Relaxed structures from a DFT study of one Sn atom on free-standing monolayer 1H-MoS2 with O in place of both S atoms of one column

They can include metastable forms and reference structures, such as a clean host or a free molecule. Learned potentials proposed many of the starting structures, and made any amorphous part.

A slab (Mo27O2S52Sn), relaxed in r2SCAN+rVV10:
82
Lattice="14.2758 8.2421 0 -14.2758 8.2421 0 0 0 17" pbc="T T F"
S -1.572 2.705 6.023
S 1.57 2.705 6.023
S -4.755 2.757 6.039
S 4.753 2.757 6.039
S -9.539 5.519 6.039
S -6.352 5.511 6.042
S -3.17 5.488 6.042
S -0.001 5.484 6.039
S 3.168 5.488 6.042
S 6.35 5.511 6.042
S 9.537 5.519 6.039
S -1.587 8.248 6.042
S 1.585 8.248 6.042
S -11.159 8.269 6.023
S -7.951 8.263 6.043
S -4.76 8.255 6.045
S 4.757 8.255 6.045
S 7.949 8.262 6.042
S 11.157 8.268 6.023
S -6.339 11.006 6.042
S -3.157 11.016 6.043
S -0.001 11.007 6.039
S 3.155 11.016 6.043
S 6.337 11.006 6.042
S -1.546 13.791 6.024
S 1.544 13.791 6.024
O -0.001 0.011 6.468
Mo -1.499 0.876 7.568
Mo 1.496 0.876 7.568
Mo -3.161 3.646 7.592
Mo -0.001 3.632 7.586
Mo 3.159 3.646 7.592
Mo -6.348 3.677 7.596
Mo 6.346 3.677 7.596
Mo -11.143 6.445 7.587
Mo -7.948 6.43 7.596
Mo -4.758 6.417 7.597
Mo -1.585 6.407 7.595
Mo 1.583 6.407 7.595
Mo 4.756 6.417 7.597
Mo 7.945 6.43 7.595
Mo 11.141 6.445 7.587
Mo -9.551 9.175 7.592
Mo -6.352 9.173 7.597
Mo -3.168 9.175 7.597
Mo -0.001 9.168 7.596
Mo 3.166 9.175 7.597
Mo 6.35 9.173 7.597
Mo 9.549 9.175 7.592
Mo -4.747 11.928 7.596
Mo -1.567 11.945 7.592
Mo 1.564 11.944 7.592
Mo 4.744 11.929 7.596
Mo -0.001 14.768 7.571
O -0.001 0.013 8.816
S -1.562 2.681 9.147
S 1.559 2.681 9.147
S -9.547 5.524 9.147
S -3.168 5.485 9.148
S -0.001 5.475 9.146
S 3.165 5.484 9.148
S 6.351 5.511 9.15
S 9.544 5.524 9.147
S -11.186 8.272 9.148
S -7.955 8.262 9.149
S 4.757 8.255 9.15
S 7.953 8.261 9.148
S 11.185 8.272 9.148
S -3.156 11.019 9.149
S 3.154 11.019 9.149
S -1.532 13.811 9.149
S 1.53 13.811 9.15
S -4.756 2.758 9.152
S 4.753 2.758 9.152
S -6.353 5.511 9.15
S -1.587 8.247 9.15
S 1.584 8.247 9.15
S -4.76 8.255 9.15
S -6.339 11.007 9.15
S -0.001 11.007 9.153
S 6.337 11.007 9.15
Sn -0.003 0.02 10.977

A slab (Mo27O2S52Sn), relaxed in r2SCAN+rVV10:
82
Lattice="14.2758 8.2421 0 -14.2758 8.2421 0 0 0 17" pbc="T T F"
S -4.75 2.742 5.883
S -1.571 2.668 5.899
S 1.569 2.669 5.9
S 4.748 2.742 5.883
S -6.355 5.49 5.881
S -3.173 5.478 5.876
S -0.001 5.477 5.875
S 3.17 5.478 5.876
S 6.352 5.49 5.882
S -11.174 8.243 5.879
S -7.959 8.242 5.882
S -4.764 8.237 5.88
S -1.589 8.232 5.879
S 1.586 8.232 5.879
S 4.761 8.237 5.881
S 7.957 8.242 5.882
S 11.172 8.243 5.879
S -6.343 10.985 5.879
S -3.16 10.997 5.878
S -0.001 10.99 5.874
S 3.157 10.997 5.878
S 6.341 10.985 5.879
S -4.739 13.739 5.877
S 4.737 13.739 5.877
S -1.542 13.775 5.878
S 1.539 13.774 5.878
O -0.001 16.453 6.258
Mo -0.002 3.641 7.427
Mo -3.174 3.657 7.433
Mo 3.172 3.658 7.434
Mo -7.95 6.408 7.433
Mo -4.761 6.401 7.435
Mo -1.594 6.394 7.432
Mo 1.592 6.394 7.432
Mo 4.758 6.401 7.435
Mo 7.948 6.408 7.433
Mo -12.817 9.043 7.431
Mo 12.815 9.044 7.431
Mo -9.558 9.151 7.438
Mo -6.357 9.153 7.433
Mo -3.17 9.159 7.432
Mo -0.001 9.155 7.431
Mo 3.168 9.159 7.432
Mo 6.354 9.153 7.433
Mo 9.555 9.151 7.438
Mo -7.93 11.897 7.435
Mo -4.749 11.907 7.432
Mo -1.569 11.92 7.432
Mo 1.567 11.92 7.431
Mo 4.747 11.907 7.432
Mo 7.928 11.897 7.435
Mo -3.145 14.656 7.434
Mo 3.142 14.656 7.433
Mo -0.001 14.764 7.434
O -0.001 16.447 8.611
S -1.552 2.649 9.005
S 1.55 2.648 9.003
S -6.357 5.491 8.987
S -3.178 5.485 8.994
S -0.001 5.477 8.984
S 3.176 5.485 8.994
S 6.354 5.491 8.987
S -11.176 8.238 8.988
S -7.956 8.239 8.986
S -4.763 8.241 8.985
S -1.589 8.233 8.984
S 1.586 8.233 8.984
S 4.761 8.241 8.985
S 7.953 8.239 8.986
S 11.173 8.238 8.988
S -9.524 10.982 8.989
S -6.341 10.985 8.988
S -3.159 10.997 8.985
S -0.001 10.99 8.988
S 3.157 10.997 8.985
S 6.338 10.985 8.987
S 9.522 10.982 8.988
S -4.739 13.737 8.988
S 4.737 13.737 8.988
S -1.542 13.771 8.987
S 1.539 13.771 8.987
Sn 0.006 2.505 11.126

A slab (Mo27O2S52Sn), relaxed in r2SCAN+rVV10:
82
Lattice="14.2758 8.2421 0 -14.2758 8.2421 0 0 0 17" pbc="T T F"
S 1.222 1.481 5.737
Mo -12.97 8.077 7.065
S -10.744 8.152 7.529
S 1.519 13.823 7.609
S -9.443 5.477 7.705
S -1.643 13.734 7.749
S -4.724 2.777 7.799
S -6.303 5.527 7.786
S -3.13 5.507 7.816
S 6.336 5.541 7.826
S 9.502 5.529 7.803
S -1.572 8.244 7.813
S 1.591 8.233 7.827
S -7.858 8.307 7.786
S -4.731 8.269 7.811
S 4.76 8.262 7.808
S 7.938 8.274 7.804
S 11.097 8.298 7.793
S -6.347 11.03 7.818
S -3.182 11.005 7.799
S -0.025 10.988 7.761
S 3.181 11.004 7.751
S 6.374 11.004 7.779
S -1.451 2.757 7.851
S 4.676 2.857 7.857
S 0.067 5.462 7.874
S 3.129 5.49 7.877
O 13.887 8.064 7.864
Mo -11.06 6.385 9.205
Mo -0.094 14.738 9.249
Mo -1.542 0.889 9.324
Mo -6.326 3.695 9.341
Mo -7.918 6.444 9.316
Mo 11.104 6.445 9.341
Mo -9.462 9.24 9.328
Mo 3.173 9.204 9.345
Mo -1.586 11.937 9.329
Mo 4.77 11.942 9.305
Mo 1.568 11.96 9.254
Sn 1.566 1.348 9.384
Mo -3.135 3.669 9.362
Mo 6.348 3.713 9.38
Mo -4.731 6.433 9.361
Mo -1.56 6.43 9.387
Mo 1.593 6.437 9.438
Mo 4.754 6.459 9.391
Mo 7.935 6.454 9.371
Mo -6.317 9.189 9.37
Mo -3.155 9.185 9.366
Mo 0.007 9.19 9.353
Mo 6.353 9.195 9.355
Mo 9.525 9.192 9.357
Mo -4.752 11.941 9.363
Mo 0.043 3.733 9.51
Mo 3.165 3.767 9.517
O -0.012 16.465 10.272
S -9.537 5.54 10.843
S -11.152 8.233 10.761
S 1.549 13.843 10.752
S -1.575 2.686 10.934
S -4.746 2.783 10.908
S -6.345 5.528 10.892
S -3.157 5.497 10.922
S 6.357 5.542 10.935
S 9.532 5.537 10.917
S -7.936 8.267 10.9
S -4.737 8.263 10.924
S -1.569 8.283 10.925
S 1.595 8.321 10.935
S 4.76 8.315 10.919
S 7.942 8.289 10.922
S 11.158 8.281 10.899
S -6.33 11.027 10.926
S -3.152 11.031 10.911
S 6.343 11.042 10.889
S 0.033 11.059 10.865
S 3.14 11.079 10.851
S -1.551 13.799 10.879
S 4.796 2.772 10.952
S -0.018 5.551 11.018
S 3.209 5.582 11.024
S 1.6 2.974 11.263

A slab (Mo27O2S52Sn), relaxed in r2SCAN+rVV10:
82
Lattice="14.2758 8.2421 0 -14.2758 8.2421 0 0 0 17" pbc="T T F"
S -13.284 8.502 5.444
Mo -13.046 8.16 7.504
S -10.82 8.169 8.162
Sn 1.6 2.495 8.263
S 4.877 2.822 8.316
S 3.221 5.582 8.345
S -1.595 2.701 8.404
S -4.756 2.786 8.411
S -9.451 5.507 8.362
S -6.295 5.528 8.395
S -3.149 5.515 8.417
S -0.019 5.543 8.374
S 9.516 5.539 8.415
S 6.376 5.568 8.402
S -7.81 8.278 8.367
S -4.702 8.276 8.406
S -1.571 8.299 8.399
S 1.595 8.306 8.381
S 4.77 8.322 8.387
S 7.931 8.292 8.411
S 11.069 8.278 8.422
S -6.282 11.038 8.401
S -3.152 11.036 8.416
S 6.364 11.033 8.398
S 0.006 11.06 8.394
S 3.161 11.074 8.38
S -1.617 13.774 8.417
S 1.514 13.949 8.366
O 13.964 8.111 8.618
Mo 3.339 3.748 9.87
Mo 6.397 3.713 9.942
Mo -7.886 6.447 9.931
Mo -11.009 6.478 9.911
Mo 1.601 6.45 9.913
Mo 4.772 6.494 9.941
Mo -9.429 9.234 9.867
Mo 0.018 9.222 9.945
Mo 3.174 9.235 9.935
Mo 1.575 12.016 9.928
Mo 4.768 11.953 9.937
Mo -6.333 3.709 9.964
Mo -3.172 3.669 9.974
Mo -0.11 3.752 9.961
Mo -4.725 6.445 9.967
Mo 11.079 6.443 9.983
Mo -1.573 6.471 9.959
Mo 7.939 6.465 9.974
Mo 12.68 9.087 9.972
Mo -6.282 9.2 9.954
Mo -3.141 9.206 9.971
Mo 6.346 9.214 9.962
Mo 9.497 9.209 9.976
Mo -4.733 11.954 9.976
Mo -1.572 11.951 9.97
Mo -0.154 14.8 9.99
S 1.59 2.521 10.941
O 14.04 8.178 11.016
S -11.101 8.307 11.28
S -1.577 2.688 11.526
S -4.762 2.794 11.535
S 4.797 2.77 11.475
S -9.487 5.542 11.483
S -6.325 5.544 11.515
S -3.141 5.522 11.52
S 3.183 5.536 11.472
S 6.34 5.55 11.506
S 9.505 5.536 11.545
S 0.031 5.56 11.503
S -7.905 8.295 11.475
S -4.722 8.278 11.527
S -1.549 8.3 11.521
S 1.605 8.283 11.481
S 4.745 8.314 11.508
S 7.917 8.295 11.534
S 11.085 8.283 11.539
S -6.318 11.029 11.52
S -3.148 11.033 11.534
S 6.34 11.046 11.514
S 0.043 11.062 11.502
S 3.147 11.081 11.485
S 1.562 13.911 11.46
S -1.598 13.779 11.556

A slab (Mo27O2S52Sn), relaxed in r2SCAN+rVV10:
82
Lattice="14.2758 8.2421 0 -14.2758 8.2421 0 0 0 17" pbc="T T F"
S 1.566 2.656 5.544
Sn 1.575 2.699 7.754
S -4.749 2.741 8.322
S -1.549 2.669 8.322
S 4.745 2.747 8.319
S -6.352 5.498 8.323
S -3.166 5.473 8.328
S 0.006 5.47 8.326
S 3.169 5.482 8.33
S 6.351 5.501 8.332
S 9.537 5.507 8.327
S -4.76 8.243 8.325
S -1.585 8.237 8.328
S 1.586 8.236 8.335
S 4.759 8.246 8.332
S 7.953 8.248 8.328
S -11.19 8.267 8.324
S -7.959 8.251 8.328
S 11.176 8.254 8.332
S -6.341 10.994 8.325
S -3.157 11.005 8.328
S -0.001 10.997 8.328
S 3.154 11.005 8.33
S 6.34 10.994 8.326
S 4.733 13.75 8.325
S -1.542 13.785 8.332
S 1.534 13.787 8.336
O -0.002 16.471 8.721
Mo -1.463 0.844 9.886
Mo -3.156 3.629 9.879
Mo -0.021 3.643 9.905
Mo -6.343 3.664 9.877
Mo 3.188 3.659 9.905
Mo 6.345 3.662 9.883
Mo -11.135 6.429 9.885
Mo -7.949 6.415 9.877
Mo -4.758 6.404 9.877
Mo -1.582 6.397 9.883
Mo 1.585 6.39 9.887
Mo 4.758 6.411 9.888
Mo 7.947 6.417 9.883
Mo -12.815 9.044 9.914
Mo -9.563 9.171 9.878
Mo -6.354 9.161 9.878
Mo -3.17 9.163 9.88
Mo -0.002 9.159 9.885
Mo 3.169 9.166 9.885
Mo 6.354 9.162 9.882
Mo 9.55 9.162 9.881
Mo -4.749 11.915 9.881
Mo -1.57 11.929 9.885
Mo 1.566 11.93 9.886
Mo 4.746 11.916 9.881
Mo -3.144 14.666 9.885
Mo -0.01 14.781 9.891
O -0.021 16.469 11.072
S -4.751 2.745 11.435
S -1.572 2.675 11.446
S 1.569 2.68 11.397
S -9.538 5.506 11.436
S -6.352 5.499 11.431
S -3.168 5.471 11.429
S 6.352 5.497 11.436
S 9.536 5.505 11.439
S -4.762 8.241 11.431
S -1.59 8.236 11.437
S 1.585 8.236 11.436
S 4.763 8.249 11.439
S 7.954 8.25 11.436
S -7.959 8.251 11.426
S 11.172 8.256 11.434
S -6.34 10.992 11.435
S -3.161 11.002 11.435
S -0.001 10.996 11.442
S 3.159 11.006 11.438
S 6.343 10.997 11.433
S -1.546 13.782 11.443
S 1.538 13.787 11.439
S -0.004 5.479 11.453
S 3.172 5.489 11.456
S -11.163 8.249 11.454
S -9.514 10.984 11.452

A slab (Mo27O2S52Sn), relaxed in r2SCAN+rVV10:
82
Lattice="14.2758 8.2421 0 -14.2758 8.2421 0 0 0 17" pbc="T T F"
S 1.65 3.004 6.925
S -6.272 5.414 6.931
S -3.136 5.439 6.946
S 9.429 5.45 6.937
S -0.006 5.539 6.947
S 6.297 5.492 6.943
S 3.163 5.783 6.859
S -7.691 8.099 6.857
S -10.854 8.177 6.925
S -4.683 8.182 6.933
S -1.579 8.245 6.934
S 7.863 8.223 6.933
S 10.959 8.17 6.906
S 4.739 8.345 6.934
S 1.548 8.353 6.932
S -3.229 10.948 6.933
S 9.522 10.937 6.944
S -6.376 10.959 6.942
S -0.048 11.027 6.944
S 6.346 11.002 6.934
S 3.137 11.057 6.946
S -1.727 13.655 6.905
S 4.788 13.717 6.947
S -1.588 2.646 6.967
S 4.689 2.713 7
S 1.492 13.793 6.966
O 13.793 7.968 7.251
Mo 2.959 1.714 8.507
Mo -3.16 3.598 8.502
Mo -0.048 3.717 8.505
Mo 6.33 3.661 8.5
Mo 3.164 4.142 8.503
Mo -7.823 6.334 8.5
Mo -4.709 6.351 8.499
Mo -1.579 6.422 8.5
Mo 7.864 6.396 8.499
Mo 10.993 6.352 8.501
Mo 4.749 6.532 8.499
Mo 1.569 6.551 8.501
Sn -13.414 8.733 8.525
Mo -9.111 8.921 8.502
Mo 12.459 9.001 8.506
Mo -6.248 9.098 8.497
Mo -3.156 9.129 8.498
Mo 9.439 9.1 8.5
Mo -0.033 9.209 8.5
Mo 3.14 9.239 8.5
Mo 6.323 9.194 8.498
Mo -4.81 11.863 8.498
Mo -1.681 11.873 8.5
Mo 4.767 11.914 8.5
Mo 7.954 11.859 8.499
Mo 1.531 11.956 8.502
Mo -0.258 14.536 8.505
Mo 3.189 14.593 8.504
O 13.781 7.961 9.774
S -1.591 2.648 10.042
S 4.693 2.715 10.006
S 1.493 13.79 10.042
S 1.652 3.012 10.087
S -6.272 5.414 10.067
S -3.138 5.441 10.055
S 9.427 5.448 10.061
S -0.007 5.543 10.058
S 6.297 5.493 10.055
S 3.165 5.787 10.143
S -7.686 8.099 10.141
S -10.843 8.175 10.087
S -4.683 8.183 10.062
S -1.581 8.246 10.064
S 7.861 8.222 10.064
S 10.953 8.168 10.098
S 4.74 8.345 10.063
S 1.548 8.355 10.068
S -3.23 10.946 10.064
S 9.519 10.937 10.057
S -6.375 10.958 10.054
S -0.05 11.025 10.057
S 6.347 11.001 10.064
S 3.139 11.055 10.055
S -1.732 13.65 10.099
S 4.792 13.715 10.056

A slab (Mo27O2S52Sn), relaxed in r2SCAN+rVV10:
82
Lattice="14.2758 8.2421 0 -14.2758 8.2421 0 0 0 17" pbc="T T F"
S 1.607 3.294 6.716
S -1.826 13.61 6.839
S -4.685 2.735 6.944
S -9.308 5.391 6.865
S -6.25 5.476 6.935
S -3.119 5.481 6.948
S 6.324 5.537 6.94
S 9.419 5.476 6.929
S -0.023 5.691 6.922
S 3.219 5.71 6.926
S -11.013 8.084 6.936
S -7.919 8.232 6.946
S -4.768 8.224 6.94
S 11.132 8.213 6.947
S -1.606 8.318 6.936
S 4.792 8.346 6.936
S 7.967 8.252 6.938
S 1.593 8.359 6.938
S -6.385 10.983 6.944
S -3.254 10.957 6.934
S -0.018 11.039 6.943
S 6.434 10.98 6.936
S 3.178 11.059 6.947
S -1.499 2.647 6.986
S 4.75 2.793 6.957
S 1.535 13.852 6.991
O -0.229 16.139 7.314
Sn 1.63 1.771 8.5
Mo -3.098 3.626 8.5
Mo -6.265 3.655 8.501
Mo 6.327 3.698 8.5
Mo -0.041 3.919 8.5
Mo 3.253 3.934 8.5
Mo -10.754 6.211 8.5
Mo -7.833 6.367 8.501
Mo -4.707 6.396 8.501
Mo 7.9 6.426 8.501
Mo 10.988 6.352 8.501
Mo -1.59 6.513 8.5
Mo 4.788 6.542 8.5
Mo 1.595 6.559 8.5
Mo -12.82 7.577 8.499
Mo 12.76 8.981 8.501
Mo -6.35 9.143 8.501
Mo 9.555 9.147 8.501
Mo -9.481 9.183 8.5
Mo -3.214 9.162 8.501
Mo -0.015 9.233 8.5
Mo 3.192 9.247 8.5
Mo 6.404 9.186 8.501
Mo -4.819 11.896 8.501
Mo -1.682 11.863 8.501
Mo 1.564 11.941 8.5
Mo 4.85 11.882 8.501
Mo -0.463 14.448 8.501
O -0.227 16.14 9.687
S -1.498 2.647 10.015
S 4.75 2.793 10.043
S 1.535 13.852 10.009
S -4.684 2.735 10.057
S -9.308 5.391 10.137
S -6.25 5.477 10.066
S -3.118 5.481 10.053
S 6.324 5.537 10.061
S 9.419 5.476 10.073
S -0.023 5.692 10.079
S 3.219 5.71 10.074
S -11.014 8.085 10.065
S -7.92 8.232 10.055
S -4.768 8.224 10.061
S 11.132 8.214 10.054
S -1.606 8.318 10.065
S 4.792 8.346 10.065
S 7.967 8.252 10.063
S 1.593 8.359 10.062
S -6.385 10.983 10.057
S -3.254 10.957 10.067
S -0.017 11.039 10.058
S 6.434 10.98 10.066
S 3.178 11.059 10.054
S -1.826 13.609 10.163
S 1.607 3.295 10.284

A slab (Mo27O2S52Sn), relaxed in r2SCAN+rVV10:
82
Lattice="14.2758 8.2421 0 -14.2758 8.2421 0 0 0 17" pbc="T T F"
S -4.735 2.746 6.343
S 1.553 2.74 6.323
S 4.763 2.75 6.273
S -3.154 5.44 6.344
S -0.013 5.449 6.346
S -6.347 5.486 6.318
S 3.161 5.505 6.288
S 6.345 5.511 6.278
S 9.535 5.506 6.303
S -11.128 8.218 6.324
S -7.929 8.228 6.289
S -4.744 8.216 6.3
S -1.577 8.223 6.32
S 1.577 8.246 6.318
S 4.744 8.269 6.3
S 7.943 8.258 6.304
S -6.331 10.983 6.278
S -3.154 10.992 6.303
S 0.01 11.011 6.343
S 3.134 11.033 6.344
S 6.333 11.008 6.321
S 4.712 13.749 6.347
S -1.553 2.623 6.419
S 11.185 8.254 6.384
S -1.536 13.802 6.384
S 1.494 13.828 6.419
O 0.039 0.023 7.01
Mo 3.199 3.673 7.84
Mo 6.354 3.669 7.827
Mo 4.755 6.423 7.841
Mo 7.928 6.413 7.846
Mo -6.337 9.15 7.841
Mo -9.496 9.177 7.84
Mo -4.758 11.902 7.846
Mo 1.636 0.946 7.891
Mo -3.158 3.623 7.929
Mo 0.001 3.633 7.932
Mo -11.13 6.428 7.933
Mo -7.938 6.413 7.869
Mo -4.753 6.393 7.873
Mo -1.586 6.396 7.891
Mo 1.584 6.404 7.868
Mo 11.087 6.402 7.906
Mo -3.171 9.15 7.859
Mo -0.003 9.157 7.881
Mo 3.159 9.172 7.873
Mo 6.338 9.165 7.859
Mo 9.509 9.157 7.891
Mo -1.592 11.899 7.89
Mo 1.559 11.939 7.929
Mo 4.745 11.914 7.891
Mo 7.928 11.904 7.882
Mo 12.732 9.052 8.032
Mo -0.072 14.742 8.032
S 4.79 2.766 9.392
S -9.51 5.497 9.449
S -6.35 5.499 9.429
S 0.005 5.501 9.448
S 3.189 5.499 9.405
S 6.341 5.496 9.39
S 9.482 5.475 9.423
S -4.76 8.238 9.41
S -1.595 8.241 9.431
S 1.586 8.236 9.429
S 4.754 8.244 9.41
S 7.907 8.232 9.419
S -7.92 8.256 9.405
S -6.346 10.986 9.39
S -3.193 10.975 9.418
S 6.339 10.984 9.432
S -1.57 2.69 9.521
S 1.632 2.766 9.453
S -3.175 5.486 9.45
O 13.722 7.922 9.466
S 11.023 8.224 9.483
S -11.067 8.274 9.453
S -0.018 10.976 9.453
S 3.163 10.993 9.45
S 9.497 10.982 9.454
S -1.642 13.676 9.483
S 1.543 13.779 9.521
Sn 0.835 0.485 10.727
